Relaxed point defects in ZrSi (Cmcm)

Each is one defect in a periodic cell, named by the atoms that it adds and removes. Nearby atoms may have rearranged, and its site needn't be the most stable one. Unless it was free, the lattice is the bulk crystal's, which may come from another functional.

One interstitial Na atom (NaSi32Zr32), relaxed in r2SCAN with the lattice free:
65
Lattice="7.5885 0 7.575 0 -9.9686 -7.575 15.177 -19.9372 -15.15" pbc="T T T"
Si 17.076 -29.122 -19.889
Zr 13.282 -26.376 -19.919
Si 15.181 -25.704 -18.021
Si 20.87 -29.148 -16.102
Zr 17.056 -26.358 -16.102
Si 15.223 -24.195 -16.102
Na 13.282 -22.494 -16.102
Zr 11.148 -21.26 -16.102
Si 18.961 -25.712 -14.228
Zr 17.069 -23.464 -14.209
Si 13.282 -20.7 -14.183
Si 18.924 -24.166 -12.373
Zr 15.184 -21.396 -12.315
Zr 18.968 -21.396 -12.313
Si 9.487 -19.153 -12.314
Si 13.282 -19.163 -12.321
Zr 5.693 -16.407 -12.285
Zr 9.487 -16.409 -12.314
Zr 20.87 -23.602 -10.689
Si 17.016 -20.689 -10.451
Zr 11.403 -18.485 -10.436
Zr 15.16 -18.485 -10.436
Si 7.603 -15.744 -10.401
Si 11.382 -15.735 -10.446
Si 13.282 -19.156 -8.527
Si 17.023 -19.135 -8.527
Zr 9.507 -16.39 -8.527
Zr 13.282 -16.376 -8.527
Si 7.601 -14.18 -8.527
Si 11.34 -14.226 -8.527
Zr 3.811 -11.405 -8.527
Zr 7.575 -11.405 -8.527
Zr 15.16 -18.485 -6.618
Zr 18.963 -18.506 -6.641
Si 11.382 -15.735 -6.607
Si 15.181 -15.735 -6.607
Zr 9.494 -13.496 -6.634
Si 5.693 -10.743 -6.628
Si 9.428 -10.721 -6.603
Zr 13.282 -13.634 -6.364
Si 11.335 -14.197 -4.681
Si 15.228 -14.197 -4.681
Zr 7.595 -11.427 -4.738
Zr 11.38 -11.427 -4.74
Si 5.693 -9.194 -4.733
Zr 1.899 -6.441 -4.739
Si 9.547 -10.721 -2.876
Si 13.282 -10.743 -2.851
Zr 13.282 -13.515 -2.82
Zr 17.083 -13.496 -2.845
Zr 3.786 -8.537 -2.837
Zr 7.6 -8.537 -2.837
Si 3.784 -5.775 -2.826
Si 9.54 -9.167 -0.952
Zr 5.693 -6.434 -0.952
Si 3.785 -4.211 -0.952
Zr 0.238 -1.323 -0.952
Zr 7.6 -8.537 0.934
Si 7.603 -5.775 0.922
Zr 5.693 -3.546 0.916
Zr 11.403 -8.516 0.957
Si 1.958 -0.752 0.972
Si 7.639 -4.229 2.777
Zr 9.48 -3.527 4.73
Si 5.693 -0.762 4.705
